Relaxed structures from a DFT study of gaseous MoH2Cl3; name: trichlorodihydridomolybdenum

They can include metastable forms and fragments. An ion may have rearranged or come apart. Learned potentials proposed many of the starting structures.

The neutral form of MoH2Cl3 (3 Cl, 2 H and 1 Mo atoms, doublet), relaxed in ωB97X-D3(BJ):
6
pbc="F F F"
Mo 0.06 0.107 0.25
H -0.766 -0.333 -1.088
H 0.498 -0.731 -1.089
Cl 1.694 1.548 -0.203
Cl -1.938 1.093 0.622
Cl 0.452 -1.682 1.508

The cation of MoH2Cl3 (3 Cl, 2 H and 1 Mo atoms, charge +1, triplet), relaxed in ωB97X-D3(BJ):
6
pbc="F F F"
Mo 0.038 0.207 0.449
H -0.446 -0.379 -1.313
H 0.232 -0.778 -1.188
Cl 1.802 1.426 0.074
Cl -1.926 1.156 0.394
Cl 0.299 -1.633 1.584

The anion of MoH2Cl3 (3 Cl, 2 H and 1 Mo atoms, charge -1, triplet), relaxed in ωB97X-D3(BJ):
6
pbc="F F F"
Mo 0.051 0.168 0.086
H -0.783 -0.084 -1.324
H 0.742 -0.95 -0.934
Cl 1.845 1.554 -0.406
Cl -2.068 0.885 0.941
Cl 0.212 -1.573 1.637
